Relaxed structures from a DFT study of an ordered monolayer of the thiol C6H6S (R-SH → RS* + H*, R = phenyl, H* on a surface anion) on bare monoclinic HfO2(001)

They can include metastable forms, forms that only their symmetry keeps from distorting, and reference structures, such as a clean host or a free molecule. Many lattices were held, and may come from another functional. Learned potentials proposed many of the starting structures, and made any amorphous part.

A slab (12 C, 12 H, 16 Hf, 32 O and 2 S atoms), relaxed in rev-vdW-DF2 with the first 12 atoms held:
74
Lattice="-5.0895 5.1842 0 -5.0895 -5.1842 0 0 0 36" pbc="T T F"
O -6.136 -1.498 1
O -6.136 3.686 1
O -8.889 1.035 1.263
O -3.799 1.035 1.263
Hf -7.373 -0.235 1.895
Hf -2.283 -0.235 1.895
Hf -4.983 -2.785 2.099
Hf -4.983 2.399 2.099
O -8.629 -1.515 2.667
O -3.539 -1.515 2.667
O -6.546 1.299 2.998
O -1.456 1.299 2.998
O -6.24 -1.216 3.571
O -6.24 3.968 3.571
O -4.234 -3.562 4.019
O -4.234 1.622 4.018
Hf -7.695 -2.374 4.462
Hf -2.606 -2.374 4.463
Hf -5.431 0.218 4.832
Hf -0.342 0.217 4.832
O -8.904 -0.967 5.245
O -3.815 -0.967 5.245
O -7.008 1.297 5.754
O -1.919 1.296 5.754
O -6.561 -1.358 6.157
O -1.471 -1.357 6.158
O -4.682 -4.264 6.722
O -4.682 0.921 6.721
Hf -8.095 -0.226 7.081
Hf -3.005 -0.224 7.081
Hf -5.879 -2.829 7.497
Hf -5.88 2.355 7.497
O -4.193 -1.682 7.833
O -4.193 3.501 7.834
O -7.4 1.235 8.408
O -2.312 1.237 8.406
O -6.953 -1.285 8.801
O -1.864 -1.285 8.802
O -5.091 -3.484 9.405
O -5.091 1.7 9.405
Hf -3.495 -2.295 9.74
Hf -3.491 2.885 9.739
Hf -6.214 0.148 10.063
Hf -1.12 0.145 10.063
O -4.537 -0.821 10.458
O -4.533 4.362 10.456
O -7.623 1.483 10.948
O -2.533 1.476 10.947
H -5.246 -3.253 11.859
H -7.665 1.523 11.925
H -2.575 1.52 11.924
H -5.245 1.931 11.856
S -7.145 -0.952 12.212
S -2.043 -0.946 12.216
C -5.177 -2.871 12.879
C -5.177 2.307 12.879
C -5.952 -1.763 13.247
C -5.945 3.418 13.25
H -8.855 0.798 13.498
H -3.775 0.781 13.493
C -4.321 -3.489 13.793
C -4.326 1.68 13.791
C -5.834 -1.276 14.562
C -5.824 3.901 14.565
H -6.432 -0.412 14.863
H -1.326 -0.416 14.869
C -4.194 -2.982 15.087
C -4.198 2.18 15.087
C -4.953 -1.871 15.464
C -4.948 3.297 15.467
H -3.511 -3.456 15.797
H -3.52 1.698 15.797
H -4.862 -1.46 16.473
H -4.856 3.703 16.477

A slab (12 C, 12 H, 16 Hf, 32 O and 2 S atoms), relaxed in rev-vdW-DF2 with the first 12 atoms held:
74
Lattice="-5.0895 5.1842 0 -5.0895 -5.1842 0 0 0 36" pbc="T T F"
O -6.136 -1.498 1
O -6.136 3.686 1
O -8.889 1.035 1.263
O -3.799 1.035 1.263
Hf -7.373 -0.235 1.895
Hf -2.283 -0.235 1.895
Hf -4.983 -2.785 2.099
Hf -4.983 2.399 2.099
O -8.629 -1.515 2.667
O -3.539 -1.515 2.667
O -6.546 1.299 2.998
O -1.456 1.299 2.998
O -6.24 -1.216 3.572
O -6.24 3.968 3.572
O -4.233 -3.565 4.016
O -4.233 1.619 4.016
Hf -7.697 -2.374 4.463
Hf -2.608 -2.374 4.463
Hf -5.433 0.219 4.83
Hf -0.343 0.219 4.831
O -8.909 -0.971 5.249
O -3.82 -0.971 5.25
O -7.01 1.297 5.753
O -1.92 1.297 5.753
O -6.564 -1.356 6.159
O -1.474 -1.356 6.159
O -4.68 -4.255 6.717
O -4.68 0.929 6.717
Hf -8.099 -0.225 7.081
Hf -3.01 -0.225 7.082
Hf -5.879 -2.827 7.497
Hf -5.879 2.357 7.497
O -4.203 -1.672 7.847
O -4.203 3.512 7.846
O -7.404 1.241 8.406
O -2.315 1.241 8.406
O -6.964 -1.283 8.797
O -1.874 -1.283 8.798
O -5.094 -3.493 9.404
O -5.093 1.692 9.404
Hf -3.492 -2.299 9.752
Hf -3.491 2.885 9.75
Hf -6.224 0.144 10.058
Hf -1.135 0.144 10.058
O -4.578 -0.849 10.465
O -4.577 4.336 10.463
O -2.577 1.43 10.949
O -7.666 1.43 10.95
H -5.201 -3.191 11.745
H -5.186 2.01 11.748
H -7.697 1.458 11.928
H -2.606 1.46 11.927
S -7.241 -1.022 12.157
S -2.155 -1.021 12.156
C -5.324 -3.001 12.813
C -5.322 2.191 12.816
C -6.197 -1.982 13.221
C -6.205 3.201 13.223
H -9.074 0.593 13.404
H -3.972 0.61 13.407
C -4.618 -3.765 13.744
C -4.618 1.426 13.748
C -6.324 -1.729 14.6
C -6.349 3.441 14.602
H -1.946 -0.959 14.935
H -7.001 -0.938 14.933
C -4.746 -3.498 15.107
C -4.764 1.68 15.112
C -5.596 -2.471 15.529
C -5.628 2.695 15.532
H -4.193 -4.095 15.836
H -4.212 1.083 15.842
H -5.704 -2.249 16.593
H -5.753 2.902 16.598

A slab (12 C, 12 H, 16 Hf, 32 O and 2 S atoms), relaxed in rev-vdW-DF2 with the first 12 atoms held:
74
Lattice="10.179 0 0 0 5.1842 0 0 0 36" pbc="T T F"
O 4.043 3.686 1
O 9.132 3.686 1
O 1.29 1.035 1.263
O 6.38 1.035 1.263
Hf 2.806 4.949 1.895
Hf 7.896 4.949 1.895
Hf 0.106 2.399 2.099
Hf 5.196 2.399 2.099
O 1.55 3.67 2.667
O 6.64 3.67 2.667
O 3.633 1.3 2.998
O 8.723 1.3 2.998
O 3.939 3.97 3.572
O 9.028 3.97 3.572
O 0.852 1.627 4.022
O 5.941 1.627 4.022
Hf 2.481 2.813 4.462
Hf 7.571 2.814 4.463
Hf 4.744 0.22 4.832
Hf 9.834 0.22 4.832
O 1.276 4.226 5.241
O 6.365 4.226 5.241
O 3.166 1.3 5.755
O 8.255 1.299 5.756
O 3.616 3.829 6.156
O 8.706 3.829 6.156
O 0.397 0.915 6.728
O 5.486 0.915 6.729
Hf 2.081 4.962 7.08
Hf 7.17 4.961 7.08
Hf 4.295 2.361 7.497
Hf 9.385 2.361 7.497
O 0.902 3.489 7.817
O 5.993 3.488 7.818
O 2.768 1.247 8.406
O 7.859 1.244 8.407
O 3.223 3.912 8.799
O 8.313 3.909 8.8
O 5.076 1.712 9.417
O 10.166 1.712 9.416
Hf 1.595 2.887 9.729
Hf 6.685 2.886 9.731
Hf 3.95 0.171 10.065
Hf 9.04 0.17 10.063
O 0.536 4.348 10.425
O 5.622 4.348 10.424
O 2.548 1.473 10.964
O 7.636 1.468 10.962
H 2.518 1.587 11.939
H 7.597 1.57 11.938
S 3.309 4.03 12.175
S 8.392 4.026 12.172
C 2.374 4.886 13.408
C 7.468 4.891 13.406
H 0.785 3.42 13.476
H 5.872 3.433 13.487
H 3.827 1.298 13.635
H 8.929 1.297 13.62
C 1.206 4.315 13.936
C 6.299 4.328 13.942
C 2.892 0.867 14.005
C 7.994 0.872 13.996
C 2.264 1.433 15.117
C 7.373 1.446 15.108
C 0.596 4.875 15.059
C 5.697 4.895 15.065
H 4.794 4.436 15.477
H 9.873 4.41 15.465
H 2.683 2.336 15.568
H 7.797 2.349 15.553
C 1.121 0.841 15.655
C 6.229 0.861 15.654
H 0.635 1.276 16.532
H 5.749 1.303 16.531

A slab (12 C, 12 H, 24 Hf, 48 O and 2 S atoms), relaxed in rev-vdW-DF2 with the first 18 atoms held:
98
Lattice="-10.179 5.1842 0 -5.0895 -5.1842 0 0 0 36" pbc="T T F"
O -11.226 -1.498 1
O -6.136 -1.498 1
O -11.226 3.686 1
O -13.978 1.035 1.263
O -8.889 1.035 1.263
O -3.799 1.035 1.263
Hf -12.462 -0.235 1.895
Hf -7.373 -0.235 1.895
Hf -2.283 -0.235 1.895
Hf -4.983 -2.785 2.099
Hf -10.072 2.399 2.099
Hf -4.983 2.399 2.099
O -8.629 -1.515 2.667
O -3.539 -1.515 2.667
O -8.629 3.67 2.667
O -6.546 -3.885 2.998
O -11.635 1.299 2.998
O -6.546 1.299 2.998
O -11.336 -1.22 3.591
O -6.24 -1.221 3.573
O -11.332 3.974 3.559
O -4.217 -3.581 3.985
O -9.321 1.618 4.02
O -4.225 1.592 4.01
Hf -2.604 -2.382 4.446
Hf -7.691 -2.398 4.457
Hf -7.704 2.811 4.481
Hf -5.432 -4.951 4.819
Hf -10.509 0.215 4.829
Hf -5.44 0.212 4.841
O -8.921 -1.007 5.26
O -3.857 -1.037 5.306
O -8.918 4.212 5.278
O -7.02 -3.915 5.73
O -12.076 1.292 5.718
O -7.012 1.285 5.752
O -1.463 -1.357 6.109
O -11.68 -1.364 6.211
O -6.564 -1.37 6.15
O -4.637 -4.158 6.661
O -9.767 0.916 6.725
O -4.688 0.931 6.725
Hf -8.132 -0.311 7.089
Hf -13.174 -0.152 7.076
Hf -2.995 -0.233 7.067
Hf -5.82 -2.756 7.548
Hf -5.921 2.324 7.517
Hf -10.909 2.417 7.463
O -9.364 -1.726 7.852
O -9.289 3.642 7.904
O -4.235 -1.533 8.051
O -12.511 1.393 8.31
O -7.4 -3.911 8.363
O -7.532 1.266 8.355
O -1.811 -1.244 8.676
O -6.976 -1.311 8.766
O -11.985 -1.21 8.983
O -5.004 -3.558 9.361
O -10.18 1.759 9.414
O -5.206 1.569 9.491
Hf -8.516 -2.582 9.688
Hf -3.287 -2.512 9.68
Hf -8.67 3.067 9.844
Hf -1.208 0.188 10.083
Hf -6.805 0.38 10.093
Hf -10.873 0.055 10.175
O -8.962 -0.694 10.358
O -9.755 4.39 10.742
O -12.596 1.099 10.871
O -7.482 -3.658 10.961
O -7.707 1.803 11.047
O -2.405 -1.273 11.11
S -5.407 -1.291 11.474
H -12.851 0.963 11.81
H -2.79 -1.026 11.98
H -5.453 1.592 12.392
S -10.719 -0.639 12.572
C -4.695 -0.408 12.844
C -4.843 0.971 13.057
H -7.799 2.693 13.103
C -12.235 -0.465 13.49
H -3.838 -2.233 13.61
C -8.017 3.624 13.629
C -3.917 -1.153 13.747
H -11.833 1.57 14.105
C -4.209 1.586 14.135
C -12.525 0.725 14.182
H -9.418 -2.521 14.267
C -9.159 3.727 14.421
H -9.824 2.864 14.507
C -3.273 -0.528 14.818
C -13.663 0.811 14.991
C -3.41 0.846 15.011
C -14.533 -0.274 15.107
H -3.69 -3.455 15.545
H -2.666 -1.125 15.504
H -10.333 4.988 15.735
H -2.905 1.341 15.843

A slab (12 C, 12 H, 24 Hf, 48 O and 2 S atoms), relaxed in rev-vdW-DF2 with the first 18 atoms held:
98
Lattice="-10.179 5.1842 0 -5.0895 -5.1842 0 0 0 36" pbc="T T F"
O -11.226 -1.498 1
O -6.136 -1.498 1
O -11.226 3.686 1
O -13.978 1.035 1.263
O -8.889 1.035 1.263
O -3.799 1.035 1.263
Hf -12.462 -0.235 1.895
Hf -7.373 -0.235 1.895
Hf -2.283 -0.235 1.895
Hf -4.983 -2.785 2.099
Hf -10.072 2.399 2.099
Hf -4.983 2.399 2.099
O -8.629 -1.515 2.667
O -3.539 -1.515 2.667
O -8.629 3.67 2.667
O -6.546 -3.885 2.998
O -11.635 1.299 2.998
O -6.546 1.299 2.998
O -11.334 -1.23 3.582
O -6.245 -1.215 3.584
O -11.334 3.981 3.563
O -4.237 -3.565 4.006
O -9.307 1.608 4.003
O -4.226 1.593 4.013
Hf -2.609 -2.374 4.448
Hf -7.692 -2.399 4.465
Hf -7.703 2.81 4.473
Hf -5.453 -4.943 4.837
Hf -10.5 0.211 4.805
Hf -5.434 0.213 4.85
O -8.922 -1.025 5.274
O -3.852 -1.016 5.309
O -8.923 4.222 5.254
O -12.066 1.278 5.669
O -7.043 -3.903 5.766
O -7.021 1.277 5.761
O -1.478 -1.351 6.107
O -11.68 -1.38 6.201
O -6.563 -1.368 6.173
O -4.682 -4.18 6.707
O -9.746 0.923 6.676
O -4.695 0.945 6.75
Hf -13.173 -0.157 7.044
Hf -8.124 -0.284 7.086
Hf -3.004 -0.241 7.097
Hf -10.886 2.41 7.431
Hf -5.95 2.32 7.526
Hf -5.838 -2.74 7.588
O -9.392 -1.694 7.879
O -9.283 3.644 7.871
O -4.237 -1.56 8.014
O -12.528 1.421 8.181
O -7.544 1.286 8.367
O -7.44 -3.917 8.461
O -1.762 -1.256 8.683
O -6.998 -1.286 8.788
O -12.037 -1.163 8.989
O -10.149 1.722 9.339
O -5.059 -3.491 9.485
O -5.232 1.588 9.533
Hf -3.225 -2.629 9.665
Hf -8.62 -2.466 9.653
Hf -8.712 3.074 9.817
Hf -1.262 0.171 10.096
Hf -6.891 0.407 10.174
Hf -11.011 0.122 10.258
O -8.948 -0.662 10.424
O -9.896 4.347 10.713
O -12.493 1.271 10.815
O -2.882 -0.952 10.913
O -7.419 -3.44 11.116
O -7.796 1.841 11.054
H -6.878 -2.775 11.64
H -3.544 -0.703 11.604
S -5.732 -0.968 12.005
S -11.015 -0.845 12.548
C -12.628 -0.572 13.274
H -8.295 -1.209 13.357
H -12.442 1.58 13.365
H -8.003 2.504 13.353
C -6.386 -0.187 13.478
C -13.082 0.721 13.577
C -8.354 3.512 13.574
H -4.611 1.007 13.827
C -7.67 -0.518 13.927
C -14.355 0.909 14.116
C -9.625 3.706 14.121
C -5.604 0.731 14.191
H -4.522 -3.261 14.34
H -10.251 2.835 14.337
C -10.094 4.995 14.379
H -0.911 -0.038 14.804
C -8.166 0.064 15.093
H -9.179 -0.185 15.42
C -6.109 1.302 15.36
C -7.386 0.968 15.817
H -5.501 2.026 15.908
H -7.78 1.429 16.725

A slab (12 C, 12 H, 24 Hf, 48 O and 2 S atoms), relaxed in rev-vdW-DF2 with the first 18 atoms held:
98
Lattice="-10.179 5.1842 0 -5.0895 -5.1842 0 0 0 36" pbc="T T F"
O -11.226 -1.498 1
O -6.136 -1.498 1
O -11.226 3.686 1
O -13.978 1.035 1.263
O -8.889 1.035 1.263
O -3.799 1.035 1.263
Hf -12.462 -0.235 1.895
Hf -7.373 -0.235 1.895
Hf -2.283 -0.235 1.895
Hf -4.983 -2.785 2.099
Hf -10.072 2.399 2.099
Hf -4.983 2.399 2.099
O -8.629 -1.515 2.667
O -3.539 -1.515 2.667
O -8.629 3.67 2.667
O -6.546 -3.885 2.998
O -11.635 1.299 2.998
O -6.546 1.299 2.998
O -11.327 -1.222 3.573
O -6.249 -1.219 3.593
O -11.339 3.974 3.577
O -4.226 -3.573 3.997
O -9.306 1.601 4.006
O -4.22 1.594 3.996
Hf -7.7 -2.392 4.473
Hf -2.621 -2.371 4.457
Hf -7.693 2.805 4.465
Hf -5.445 -4.944 4.825
Hf -10.511 0.213 4.826
Hf -5.431 0.222 4.835
O -8.919 4.213 5.247
O -8.93 -1.024 5.303
O -3.86 -1.022 5.304
O -7.008 -3.891 5.731
O -12.078 1.305 5.726
O -6.993 1.292 5.745
O -11.652 -1.352 6.157
O -6.564 -1.355 6.219
O -1.495 -1.334 6.155
O -4.652 -4.191 6.695
O -9.746 0.959 6.691
O -4.628 0.986 6.683
Hf -13.201 -0.225 7.058
Hf -8.109 -0.247 7.109
Hf -3.027 -0.243 7.12
Hf -10.965 2.392 7.435
Hf -5.821 2.381 7.505
Hf -5.828 -2.794 7.557
O -9.334 3.551 7.824
O -4.212 -1.62 8.01
O -9.373 -1.54 7.998
O -12.493 1.296 8.344
O -7.332 -3.969 8.366
O -7.401 1.272 8.373
O -12.102 -1.267 8.761
O -1.847 -1.317 8.842
O -7.02 -1.243 8.899
O -4.989 1.596 9.342
O -10.149 1.635 9.358
O -5.036 -3.547 9.465
Hf -8.538 2.761 9.671
Hf -3.316 -2.53 9.828
Hf -8.591 -2.29 9.934
Hf -11.286 0.146 9.981
Hf -6.32 0.31 10.102
Hf -1.289 0.265 10.082
O -4.599 -0.964 10.609
O -9.527 4.345 10.568
O -9.97 -1.086 10.725
O -7.647 -3.738 10.94
H -13.971 -0.123 10.892
O -12.789 1.002 10.915
O -7.385 1.793 10.904
H -4.39 -0.812 11.563
S -1.831 -1.501 11.949
S -7.202 -1.027 12.136
H -9.805 -1.647 13.209
C -3.101 -1.161 13.156
C -8.311 -0.084 13.164
H -2.844 0.989 13.187
H -3.558 -3.267 13.356
H -7 1.622 13.369
C -9.53 -0.653 13.565
C -3.38 0.138 13.613
C -3.795 -2.257 13.704
C -7.955 1.181 13.654
C -10.403 0.059 14.389
C -8.833 1.886 14.48
C -4.355 0.328 14.597
C -4.772 -2.048 14.677
H -11.357 -0.392 14.678
C -10.067 1.338 14.839
H -8.551 2.879 14.839
H -4.565 1.342 14.949
H -5.321 -2.903 15.079
C -5.056 -0.756 15.126
H -10.758 1.9 15.47
H -5.83 -0.594 15.879
